Relaxed structures from a DFT study of O in place of N at the 180° domain wall on (10-10) in wurtzite AlN

They can include metastable forms and reference structures, such as a clean host or a free molecule. Learned potentials proposed many of the starting structures, and made any amorphous part.

The defect with the wall at one place (Al216N215O, charge +1), relaxed in r2SCAN+rVV10:
432
Lattice="14.9181 0 0 0 12.4148 0 -0.0006 1.5534 24.2525" pbc="T T T"
N 2.709 2.243 0.938
Al 4.63 2.243 0.944
N 7.682 2.243 0.939
Al 9.602 2.243 0.945
N 12.656 2.243 0.938
Al 14.576 2.243 0.944
N 2.709 5.347 0.938
Al 4.63 5.346 0.944
N 7.682 5.347 0.939
Al 9.602 5.347 0.945
N 12.656 5.347 0.939
Al 14.576 5.347 0.944
N 2.709 8.45 0.938
Al 4.63 8.45 0.944
N 12.656 8.45 0.939
Al 14.576 8.45 0.945
N 7.682 8.45 0.939
Al 9.602 8.45 0.945
N 2.709 11.554 0.938
Al 4.63 11.554 0.944
N 7.682 11.554 0.939
Al 9.602 11.554 0.945
N 12.656 11.554 0.938
Al 14.576 11.554 0.944
N 0.24 0.691 1.813
Al 2.128 0.691 1.8
N 5.212 0.691 1.813
Al 7.1 0.691 1.8
N 10.185 0.691 1.813
Al 12.073 0.691 1.8
N 0.24 3.795 1.813
Al 2.128 3.795 1.8
N 5.212 3.795 1.813
Al 7.1 3.795 1.8
N 10.185 3.795 1.813
Al 12.073 3.795 1.8
N 0.24 6.898 1.814
Al 2.128 6.898 1.801
N 5.212 6.898 1.814
Al 7.1 6.898 1.801
N 10.185 6.898 1.813
Al 12.073 6.898 1.8
N 0.24 10.002 1.813
Al 2.128 10.002 1.801
N 5.212 10.002 1.813
Al 7.1 10.002 1.8
N 10.185 10.002 1.813
Al 12.073 10.002 1.8
N 2.719 0.691 3.602
Al 4.616 0.691 3.607
N 7.691 0.691 3.602
Al 9.588 0.691 3.606
N 12.665 0.691 3.601
Al 14.561 0.691 3.606
N 2.719 3.795 3.602
Al 4.616 3.795 3.608
N 7.691 3.795 3.602
Al 9.588 3.795 3.607
N 12.665 3.795 3.601
Al 14.561 3.795 3.607
N 2.719 6.898 3.603
Al 4.615 6.898 3.608
N 7.691 6.898 3.602
Al 9.588 6.898 3.607
N 12.665 6.898 3.602
Al 14.562 6.898 3.608
N 2.719 10.002 3.602
Al 4.616 10.002 3.608
N 7.691 10.002 3.602
Al 9.588 10.002 3.607
N 12.665 10.002 3.601
Al 14.561 10.002 3.607
N 0.233 2.243 4.498
Al 2.13 2.243 4.487
N 5.205 2.243 4.499
Al 7.101 2.243 4.487
N 10.178 2.243 4.498
Al 12.074 2.243 4.485
N 0.233 5.346 4.501
Al 2.13 5.346 4.49
N 5.204 5.346 4.5
Al 7.101 5.347 4.488
N 10.178 5.347 4.498
Al 12.074 5.347 4.487
N 0.233 8.451 4.501
Al 2.13 8.45 4.49
N 5.204 8.45 4.5
Al 7.101 8.45 4.488
N 10.178 8.45 4.498
Al 12.074 8.45 4.487
N 0.233 11.554 4.498
Al 2.13 11.554 4.487
N 5.205 11.554 4.499
Al 7.101 11.554 4.488
N 10.178 11.554 4.498
Al 12.074 11.554 4.486
N 2.726 2.243 6.288
Al 4.615 2.243 6.296
N 7.698 2.243 6.287
Al 9.585 2.244 6.293
N 12.671 2.243 6.286
Al 14.558 2.243 6.292
N 2.724 5.346 6.291
Al 4.614 5.347 6.297
N 7.698 5.347 6.287
Al 9.586 5.347 6.294
N 12.672 5.347 6.286
Al 14.559 5.347 6.296
Al 9.586 8.45 6.294
Al 14.559 8.45 6.296
N 2.724 8.451 6.291
Al 4.614 8.45 6.297
N 7.698 8.45 6.287
N 12.672 8.45 6.286
N 2.726 11.554 6.288
Al 4.615 11.554 6.296
N 7.698 11.554 6.287
Al 9.585 11.553 6.293
N 12.671 11.554 6.285
Al 14.558 11.554 6.292
Al 2.146 0.691 7.148
Al 12.086 0.691 7.145
Al 12.088 3.795 7.147
Al 12.088 6.899 7.15
Al 12.088 10.002 7.147
N 0.222 0.691 7.162
N 5.195 0.691 7.165
Al 7.116 0.691 7.151
N 10.168 0.691 7.16
N 0.22 3.792 7.165
Al 2.143 3.794 7.154
N 5.194 3.794 7.164
Al 7.115 3.795 7.151
N 10.169 3.795 7.16
N 0.221 6.899 7.165
Al 2.142 6.898 7.154
N 5.194 6.899 7.163
Al 7.115 6.899 7.152
N 10.168 6.899 7.16
N 0.22 10.005 7.165
Al 2.143 10.003 7.154
N 5.194 10.003 7.164
Al 7.115 10.002 7.152
N 10.169 10.002 7.16
Al 0.327 0.691 9.027
N 2.24 0.691 9.035
Al 5.3 0.691 9.038
N 7.22 0.691 9.034
Al 10.266 0.691 9.031
N 12.189 0.691 9.03
Al 0.319 3.798 9.035
N 2.236 3.791 9.041
Al 5.298 3.796 9.038
N 7.217 3.794 9.034
Al 10.267 3.798 9.033
N 12.191 3.795 9.032
Al 0.32 6.899 9.039
N 2.239 6.899 9.038
Al 5.295 6.899 9.038
N 7.215 6.899 9.034
Al 10.267 6.899 9.034
N 12.188 6.899 9.033
Al 0.319 9.999 9.034
N 2.236 10.007 9.041
Al 5.298 10.002 9.038
N 7.217 10.004 9.034
Al 10.267 9.999 9.033
N 12.191 10.003 9.032
Al 2.829 2.241 9.891
N 4.712 2.242 9.913
Al 7.802 2.244 9.893
N 9.694 2.244 9.907
Al 12.762 2.243 9.884
N 14.654 2.231 9.921
Al 2.824 5.347 9.896
N 4.711 5.346 9.909
Al 7.798 5.348 9.895
N 9.687 5.347 9.907
Al 12.767 5.349 9.893
N 14.656 5.344 9.913
Al 12.767 8.449 9.893
Al 2.824 8.45 9.896
N 4.711 8.452 9.909
Al 7.798 8.45 9.895
N 9.687 8.451 9.907
N 14.656 8.454 9.913
Al 2.829 11.556 9.891
N 4.712 11.555 9.913
Al 7.802 11.554 9.893
N 9.694 11.554 9.907
Al 12.762 11.554 9.883
N 14.654 11.566 9.921
N 2.217 2.229 11.705
Al 5.326 2.245 11.7
N 7.219 2.242 11.696
Al 10.281 2.25 11.696
N 12.198 2.24 11.697
Al 0.353 2.294 11.672
N 2.23 5.343 11.699
Al 5.314 5.348 11.7
N 7.209 5.346 11.696
N 12.181 5.346 11.696
Al 0.338 5.352 11.702
Al 10.283 5.35 11.699
Al 0.338 8.446 11.701
Al 10.283 8.447 11.699
N 2.23 8.455 11.699
Al 5.314 8.45 11.7
N 7.209 8.452 11.696
N 12.181 8.451 11.695
Al 0.353 11.504 11.672
Al 10.281 11.548 11.696
N 2.217 11.568 11.705
Al 5.326 11.553 11.7
N 7.219 11.556 11.696
N 12.198 11.557 11.697
Al 2.827 3.798 12.594
N 4.721 3.791 12.59
Al 7.799 3.797 12.591
N 9.702 3.795 12.591
Al 12.759 3.804 12.596
N 14.662 3.781 12.598
Al 2.823 6.899 12.592
N 4.72 6.899 12.591
Al 7.794 6.899 12.59
N 9.695 6.899 12.592
Al 12.763 6.899 12.592
N 14.663 6.899 12.596
Al 2.827 10 12.594
N 4.721 10.007 12.59
Al 7.799 10.001 12.591
N 9.702 10.003 12.591
Al 12.759 9.993 12.595
N 14.662 10.017 12.598
Al 2.849 13.106 12.59
N 4.73 13.106 12.592
Al 7.806 13.106 12.59
N 9.715 13.106 12.592
Al 12.68 13.106 12.59
O 14.653 13.106 12.591
Al 0.343 3.805 14.392
N 2.234 3.795 14.383
Al 5.314 3.795 14.385
N 7.212 3.794 14.382
Al 10.281 3.799 14.388
N 12.181 3.796 14.384
Al 0.338 6.899 14.389
N 2.234 6.899 14.383
Al 5.312 6.899 14.385
N 7.209 6.899 14.383
Al 10.28 6.899 14.387
N 12.179 6.899 14.383
Al 0.343 9.993 14.391
N 2.234 10.004 14.382
Al 5.314 10.003 14.385
N 7.212 10.004 14.382
Al 10.281 9.999 14.388
N 12.181 10.002 14.384
Al 0.352 13.107 14.445
N 2.218 13.106 14.367
Al 5.325 13.107 14.386
N 7.22 13.107 14.382
Al 10.279 13.107 14.393
N 12.199 13.106 14.38
Al 2.829 2.248 15.28
N 4.721 2.24 15.275
Al 7.801 2.245 15.282
N 9.702 2.243 15.28
N 14.662 2.24 15.263
Al 12.761 2.253 15.287
Al 2.826 5.35 15.282
N 4.722 5.346 15.277
Al 7.795 5.348 15.282
N 9.694 5.348 15.28
N 14.664 5.347 15.279
Al 12.765 5.351 15.285
Al 2.826 8.449 15.282
Al 7.795 8.45 15.282
Al 12.765 8.447 15.285
N 4.722 8.453 15.277
N 9.694 8.451 15.28
N 14.664 8.452 15.279
Al 2.829 11.55 15.28
Al 12.761 11.545 15.287
N 4.721 11.559 15.275
Al 7.801 11.553 15.282
N 9.702 11.555 15.28
N 14.662 11.558 15.263
Al 0.336 2.246 17.078
N 2.231 2.242 17.063
Al 5.311 2.243 17.074
N 7.209 2.244 17.069
Al 10.281 2.245 17.079
N 12.181 2.243 17.07
Al 0.336 5.35 17.076
N 2.233 5.347 17.069
Al 5.31 5.348 17.074
N 7.207 5.347 17.071
Al 10.28 5.348 17.076
N 12.178 5.348 17.072
Al 0.336 8.449 17.076
N 2.233 8.452 17.069
Al 5.31 8.451 17.074
N 7.207 8.452 17.071
Al 10.28 8.45 17.076
N 12.178 8.451 17.072
Al 0.336 11.553 17.078
N 2.231 11.557 17.063
Al 5.311 11.555 17.074
N 7.209 11.555 17.069
Al 10.281 11.554 17.079
N 12.181 11.555 17.07
Al 2.823 3.796 17.968
N 4.72 3.794 17.964
Al 7.795 3.796 17.97
N 9.693 3.796 17.968
Al 12.765 3.798 17.972
N 14.664 3.795 17.962
Al 2.823 6.899 17.969
N 4.72 6.899 17.965
Al 7.794 6.899 17.97
N 9.692 6.899 17.968
Al 12.766 6.899 17.971
N 14.664 6.899 17.966
Al 2.823 10.003 17.967
N 4.72 10.005 17.964
Al 7.795 10.002 17.97
N 9.693 10.003 17.968
Al 12.765 10.001 17.972
N 14.664 10.004 17.962
Al 2.824 13.107 17.968
N 4.72 13.107 17.964
Al 7.796 13.107 17.97
N 9.695 13.107 17.968
Al 12.766 13.107 17.972
N 14.665 13.107 17.96
Al 0.333 3.796 19.763
N 2.232 3.795 19.755
Al 5.306 3.796 19.763
N 7.205 3.796 19.758
Al 10.278 3.796 19.765
N 12.178 3.796 19.759
Al 0.333 6.9 19.764
N 2.232 6.9 19.757
Al 5.306 6.9 19.763
N 7.205 6.9 19.759
Al 10.278 6.9 19.765
N 12.177 6.9 19.76
Al 0.333 10.003 19.763
N 2.232 10.004 19.755
Al 5.306 10.004 19.763
N 7.205 10.004 19.758
Al 10.278 10.003 19.765
N 12.178 10.003 19.759
Al 0.333 13.107 19.763
N 2.232 13.107 19.755
Al 5.307 13.107 19.763
N 7.205 13.107 19.758
Al 10.278 13.107 19.766
N 12.178 13.107 19.759
Al 2.824 2.244 20.651
N 4.718 2.244 20.654
Al 7.796 2.244 20.652
N 9.692 2.244 20.656
Al 12.768 2.244 20.653
N 14.664 2.244 20.652
Al 2.823 5.348 20.651
N 4.718 5.347 20.654
Al 7.796 5.348 20.652
N 9.691 5.348 20.656
Al 12.768 5.348 20.653
N 14.664 5.347 20.654
Al 2.823 8.452 20.651
N 4.718 8.452 20.654
Al 7.796 8.451 20.652
N 9.691 8.451 20.656
Al 12.768 8.451 20.653
N 14.664 8.452 20.654
Al 2.824 11.555 20.651
N 4.718 11.555 20.654
Al 7.796 11.555 20.652
N 9.692 11.555 20.656
Al 12.768 11.555 20.653
N 14.664 11.556 20.652
N 2.224 2.244 22.442
N 7.197 2.244 22.444
N 12.17 2.244 22.444
N 2.224 5.348 22.442
N 7.197 5.348 22.444
N 12.17 5.348 22.444
N 2.224 8.452 22.442
N 7.197 8.452 22.444
N 12.17 8.452 22.444
N 2.224 11.555 22.442
N 7.197 11.555 22.444
N 12.17 11.555 22.444
Al 0.337 2.244 22.455
Al 5.309 2.244 22.456
Al 10.282 2.244 22.457
Al 0.337 5.348 22.456
Al 5.309 5.348 22.455
Al 10.281 5.348 22.457
Al 0.337 8.452 22.456
Al 5.309 8.452 22.455
Al 10.281 8.451 22.457
Al 0.337 11.555 22.455
Al 5.309 11.555 22.456
Al 10.282 11.555 22.457
Al 2.808 3.796 23.312
N 4.727 3.796 23.318
Al 7.78 3.796 23.313
N 9.7 3.796 23.319
Al 12.753 3.796 23.313
N 14.673 3.796 23.317
Al 2.807 6.9 23.312
N 4.727 6.9 23.317
Al 7.78 6.9 23.313
N 9.7 6.9 23.319
Al 12.753 6.9 23.313
N 14.673 6.9 23.317
Al 2.808 10.004 23.313
N 4.727 10.004 23.318
Al 7.78 10.003 23.313
N 9.7 10.003 23.319
Al 12.753 10.003 23.313
N 14.673 10.004 23.318
Al 2.808 13.107 23.312
N 4.727 13.107 23.318
Al 7.78 13.107 23.313
N 9.7 13.107 23.319
Al 12.753 13.107 23.313
N 14.673 13.107 23.317

The defect with the wall at one place (Al216N215O, charge +1), relaxed in r2SCAN+rVV10:
432
Lattice="14.9181 0 0 0 12.4148 0 -0.0006 1.5534 24.2525" pbc="T T T"
N 2.711 2.243 0.938
Al 4.631 2.243 0.944
N 7.683 2.243 0.939
Al 9.603 2.243 0.944
N 12.656 2.243 0.939
Al 14.577 2.243 0.944
N 2.711 5.347 0.938
Al 4.631 5.346 0.944
N 7.683 5.346 0.939
Al 9.603 5.346 0.944
N 12.657 5.347 0.939
Al 14.577 5.347 0.944
N 2.711 8.45 0.938
Al 4.631 8.45 0.944
Al 9.603 8.45 0.945
N 12.657 8.45 0.939
Al 14.577 8.45 0.944
N 7.683 8.45 0.939
N 2.711 11.554 0.938
Al 4.631 11.554 0.944
N 7.683 11.554 0.939
Al 9.603 11.554 0.944
N 12.656 11.554 0.938
Al 14.577 11.554 0.944
N 0.242 0.691 1.812
Al 2.13 0.691 1.801
N 5.214 0.691 1.813
Al 7.102 0.691 1.801
N 10.187 0.691 1.813
Al 12.075 0.691 1.8
N 0.242 3.795 1.813
Al 2.13 3.795 1.801
N 5.214 3.795 1.813
Al 7.102 3.795 1.801
N 10.187 3.795 1.813
Al 12.075 3.795 1.801
N 0.242 6.898 1.814
Al 2.13 6.898 1.802
N 5.213 6.898 1.813
Al 7.102 6.898 1.801
N 10.187 6.898 1.813
Al 12.075 6.898 1.801
N 0.242 10.002 1.813
Al 2.13 10.002 1.801
N 5.214 10.002 1.813
Al 7.102 10.002 1.801
N 10.187 10.002 1.813
Al 12.075 10.002 1.801
N 2.721 0.691 3.602
Al 4.616 0.691 3.606
N 7.693 0.691 3.602
Al 9.588 0.691 3.605
N 12.666 0.691 3.601
Al 14.562 0.691 3.605
N 2.721 3.795 3.602
Al 4.616 3.795 3.606
N 7.693 3.795 3.602
Al 9.588 3.795 3.606
N 12.666 3.795 3.601
Al 14.562 3.795 3.605
N 2.72 6.898 3.603
Al 4.616 6.898 3.606
N 7.693 6.898 3.602
Al 9.588 6.898 3.606
N 12.667 6.899 3.602
Al 14.562 6.899 3.607
N 2.721 10.002 3.602
Al 4.616 10.002 3.606
N 7.693 10.002 3.602
Al 9.588 10.002 3.606
N 12.666 10.002 3.601
Al 14.562 10.002 3.605
N 0.235 2.243 4.498
Al 2.134 2.243 4.492
N 5.207 2.243 4.499
Al 7.105 2.243 4.492
N 10.18 2.243 4.498
Al 12.078 2.243 4.49
N 0.235 5.346 4.5
Al 2.134 5.347 4.494
N 5.206 5.346 4.499
Al 7.105 5.347 4.493
N 10.18 5.346 4.498
Al 12.079 5.347 4.492
N 0.235 8.451 4.5
Al 2.134 8.45 4.494
N 5.206 8.45 4.499
Al 7.105 8.45 4.493
N 10.18 8.45 4.498
Al 12.079 8.45 4.492
N 0.235 11.554 4.498
Al 2.134 11.554 4.492
N 5.207 11.554 4.499
Al 7.106 11.554 4.492
N 10.18 11.554 4.498
Al 12.078 11.554 4.49
N 2.721 2.243 6.292
Al 4.621 2.243 6.29
N 7.692 2.243 6.29
Al 9.59 2.244 6.288
N 12.667 2.243 6.288
Al 14.565 2.244 6.286
N 2.72 5.346 6.293
Al 4.62 5.347 6.291
N 7.692 5.347 6.29
Al 9.591 5.347 6.289
N 12.667 5.347 6.29
Al 14.566 5.347 6.29
N 2.72 8.451 6.293
Al 4.62 8.45 6.291
N 7.692 8.451 6.29
Al 9.591 8.45 6.289
N 12.667 8.45 6.29
Al 14.566 8.45 6.29
N 2.721 11.554 6.292
Al 4.621 11.554 6.29
N 7.692 11.554 6.29
Al 9.59 11.553 6.288
N 12.667 11.554 6.289
Al 14.565 11.553 6.286
N 0.236 0.691 7.186
Al 2.132 0.691 7.174
N 5.206 0.691 7.189
Al 7.102 0.691 7.176
N 10.178 0.691 7.186
Al 12.071 0.691 7.168
N 0.235 3.792 7.19
Al 2.131 3.794 7.178
N 5.205 3.794 7.189
Al 7.101 3.795 7.177
N 10.179 3.794 7.186
Al 12.073 3.796 7.172
N 0.234 6.899 7.19
Al 2.13 6.899 7.179
N 5.205 6.899 7.188
Al 7.101 6.899 7.177
N 10.179 6.899 7.186
Al 12.074 6.899 7.175
N 0.235 10.005 7.19
Al 2.131 10.003 7.178
N 5.205 10.003 7.189
Al 7.101 10.002 7.177
N 10.179 10.003 7.186
Al 12.073 10.001 7.172
N 2.726 0.691 8.978
Al 4.62 0.691 8.983
N 7.703 0.691 8.974
Al 9.59 0.691 8.98
N 12.672 0.691 8.968
Al 14.553 0.691 8.966
N 2.723 3.79 8.982
Al 4.616 3.795 8.985
N 7.701 3.794 8.975
Al 9.588 3.797 8.98
N 12.673 3.796 8.973
Al 14.557 3.799 8.979
N 2.725 6.899 8.979
Al 4.615 6.899 8.984
N 7.699 6.899 8.975
Al 9.586 6.899 8.981
N 12.674 6.899 8.974
Al 14.56 6.899 8.984
N 2.723 10.007 8.982
Al 4.616 10.003 8.985
N 7.701 10.003 8.975
Al 9.588 10 8.98
N 12.673 10.002 8.973
Al 14.557 9.998 8.979
Al 2.146 2.238 9.84
Al 7.119 2.243 9.838
N 10.177 2.244 9.85
Al 12.091 2.244 9.826
Al 2.144 5.347 9.844
Al 7.116 5.347 9.84
N 10.17 5.347 9.848
Al 12.088 5.349 9.837
Al 12.088 8.449 9.837
Al 2.144 8.45 9.844
Al 7.116 8.451 9.84
N 10.17 8.45 9.848
Al 2.146 11.559 9.84
Al 7.119 11.554 9.838
N 10.177 11.553 9.85
Al 12.09 11.553 9.826
N 0.212 2.233 9.858
N 5.196 2.242 9.853
N 0.221 5.344 9.854
N 5.194 5.346 9.851
N 0.221 8.454 9.854
N 5.194 8.451 9.85
N 0.212 11.564 9.858
N 5.196 11.555 9.853
N 2.21 2.23 11.737
Al 5.312 2.244 11.727
N 7.228 2.242 11.719
Al 10.268 2.249 11.719
N 12.219 2.239 11.715
Al 0.323 2.291 11.704
N 2.236 5.343 11.726
Al 5.297 5.347 11.726
N 7.217 5.346 11.721
N 12.19 5.347 11.719
Al 0.32 5.352 11.728
Al 10.267 5.351 11.723
Al 0.32 8.446 11.728
Al 10.267 8.447 11.723
N 2.236 8.455 11.726
Al 5.297 8.451 11.726
N 7.217 8.452 11.721
N 12.19 8.451 11.719
Al 0.323 11.507 11.703
Al 10.268 11.549 11.719
N 2.21 11.567 11.737
Al 5.312 11.554 11.727
N 7.228 11.556 11.719
N 12.219 11.558 11.715
Al 2.825 3.796 12.59
N 4.71 3.789 12.592
Al 7.803 3.797 12.584
N 9.695 3.794 12.594
Al 12.76 3.806 12.59
N 14.651 3.785 12.605
Al 2.824 6.899 12.587
N 4.711 6.899 12.594
Al 7.796 6.899 12.584
N 9.686 6.899 12.595
Al 12.765 6.899 12.586
N 14.654 6.899 12.6
Al 2.825 10.002 12.59
N 4.71 10.008 12.592
Al 7.803 10.001 12.584
N 9.695 10.004 12.594
Al 12.76 9.992 12.59
N 14.651 10.013 12.605
Al 2.844 13.106 12.586
N 4.717 13.106 12.594
Al 7.811 13.106 12.583
N 9.71 13.106 12.594
Al 12.688 13.106 12.587
O 14.642 13.106 12.594
Al 0.344 3.806 14.398
N 2.233 3.795 14.384
Al 5.315 3.795 14.389
N 7.21 3.794 14.381
Al 10.281 3.799 14.392
N 12.179 3.796 14.383
Al 0.339 6.899 14.395
N 2.232 6.899 14.384
Al 5.313 6.899 14.389
N 7.207 6.899 14.382
Al 10.281 6.899 14.391
N 12.177 6.899 14.383
Al 0.344 9.992 14.398
N 2.233 10.003 14.384
Al 5.315 10.003 14.389
N 7.21 10.004 14.381
Al 10.281 9.999 14.392
N 12.179 10.002 14.383
N 2.218 13.106 14.37
Al 5.324 13.106 14.39
N 7.218 13.106 14.379
Al 10.281 13.106 14.397
N 12.198 13.106 14.379
Al 0.356 13.106 14.457
Al 2.827 2.249 15.28
N 4.72 2.24 15.275
Al 7.798 2.245 15.28
N 9.7 2.243 15.279
N 14.661 2.241 15.264
Al 12.758 2.253 15.286
Al 2.824 5.35 15.282
N 4.721 5.346 15.277
Al 7.793 5.348 15.28
N 9.692 5.347 15.28
N 14.663 5.347 15.281
Al 12.762 5.351 15.283
Al 2.824 8.448 15.282
Al 7.793 8.45 15.28
Al 12.762 8.447 15.283
N 4.721 8.453 15.277
N 9.692 8.451 15.28
N 14.663 8.451 15.281
Al 2.827 11.549 15.28
Al 12.758 11.545 15.286
N 4.72 11.558 15.275
Al 7.798 11.553 15.28
N 9.7 11.555 15.279
N 14.661 11.557 15.264
Al 0.336 2.247 17.081
N 2.23 2.242 17.064
Al 5.311 2.243 17.075
N 7.208 2.243 17.069
Al 10.28 2.245 17.079
N 12.18 2.243 17.07
Al 0.336 5.35 17.078
N 2.233 5.347 17.07
Al 5.309 5.347 17.074
N 7.206 5.347 17.07
Al 10.279 5.348 17.077
N 12.177 5.347 17.071
Al 0.336 8.449 17.078
N 2.233 8.451 17.07
Al 5.309 8.451 17.074
N 7.206 8.451 17.07
Al 10.279 8.45 17.077
N 12.177 8.451 17.071
Al 0.336 11.552 17.081
N 2.23 11.556 17.064
Al 5.311 11.555 17.075
N 7.208 11.555 17.069
Al 10.28 11.554 17.079
N 12.18 11.555 17.07
Al 2.823 3.796 17.968
N 4.719 3.794 17.964
Al 7.794 3.796 17.969
N 9.693 3.795 17.967
Al 12.764 3.798 17.971
N 14.663 3.795 17.963
Al 2.822 6.899 17.969
N 4.719 6.899 17.965
Al 7.793 6.899 17.969
N 9.691 6.899 17.968
Al 12.765 6.899 17.971
N 14.663 6.899 17.967
Al 2.823 10.002 17.968
N 4.719 10.005 17.964
Al 7.794 10.002 17.969
N 9.693 10.003 17.967
Al 12.764 10.001 17.971
N 14.663 10.004 17.963
Al 2.823 13.107 17.968
N 4.719 13.107 17.964
Al 7.795 13.107 17.969
N 9.694 13.107 17.967
Al 12.765 13.107 17.971
N 14.664 13.107 17.961
Al 0.333 3.796 19.764
N 2.232 3.795 19.756
Al 5.306 3.796 19.763
N 7.205 3.795 19.758
Al 10.278 3.796 19.765
N 12.177 3.796 19.759
Al 0.333 6.899 19.765
N 2.232 6.899 19.758
Al 5.306 6.899 19.763
N 7.205 6.899 19.758
Al 10.278 6.899 19.765
N 12.177 6.899 19.759
Al 0.333 10.003 19.764
N 2.232 10.004 19.756
Al 5.306 10.003 19.763
N 7.205 10.003 19.758
Al 10.278 10.003 19.765
N 12.177 10.003 19.759
Al 0.333 13.107 19.764
N 2.232 13.107 19.755
Al 5.307 13.107 19.763
N 7.205 13.107 19.758
Al 10.278 13.107 19.766
N 12.178 13.107 19.758
Al 2.824 2.244 20.651
N 4.719 2.244 20.654
Al 7.796 2.244 20.652
N 9.692 2.244 20.655
Al 12.768 2.244 20.653
N 14.664 2.244 20.653
Al 2.823 5.347 20.651
N 4.718 5.347 20.654
Al 7.796 5.348 20.652
N 9.691 5.348 20.655
Al 12.768 5.348 20.653
N 14.664 5.347 20.654
Al 2.824 8.451 20.651
N 4.718 8.452 20.654
Al 7.796 8.451 20.652
N 9.691 8.451 20.655
Al 12.768 8.451 20.653
N 14.664 8.452 20.654
Al 2.824 11.555 20.651
N 4.719 11.555 20.654
Al 7.796 11.555 20.652
N 9.692 11.555 20.655
Al 12.768 11.555 20.653
N 14.664 11.555 20.653
N 2.225 2.244 22.442
N 7.198 2.244 22.443
N 12.17 2.244 22.444
N 2.225 5.348 22.443
N 7.197 5.348 22.444
N 12.17 5.348 22.444
N 2.225 8.452 22.442
N 7.197 8.451 22.444
N 12.17 8.451 22.444
N 2.225 11.555 22.442
N 7.198 11.555 22.443
N 12.17 11.555 22.444
Al 0.337 2.244 22.455
Al 5.31 2.244 22.455
Al 10.282 2.244 22.457
Al 0.337 5.348 22.456
Al 5.309 5.348 22.455
Al 10.282 5.348 22.456
Al 0.337 8.452 22.456
Al 5.309 8.451 22.455
Al 10.282 8.451 22.457
Al 0.337 11.555 22.455
Al 5.31 11.555 22.455
Al 10.282 11.555 22.457
Al 2.808 3.796 23.313
N 4.728 3.796 23.317
Al 7.781 3.796 23.313
N 9.701 3.796 23.318
Al 12.754 3.796 23.313
N 14.674 3.796 23.317
Al 2.808 6.9 23.313
N 4.728 6.9 23.317
Al 7.78 6.9 23.313
N 9.701 6.9 23.318
Al 12.753 6.9 23.313
N 14.674 6.9 23.317
Al 2.808 10.003 23.313
N 4.728 10.003 23.317
Al 7.78 10.003 23.313
N 9.701 10.003 23.318
Al 12.754 10.003 23.314
N 14.674 10.003 23.317
Al 2.808 13.107 23.313
N 4.728 13.107 23.317
Al 7.781 13.107 23.313
N 9.701 13.107 23.318
Al 12.754 13.107 23.313
N 14.674 13.107 23.317
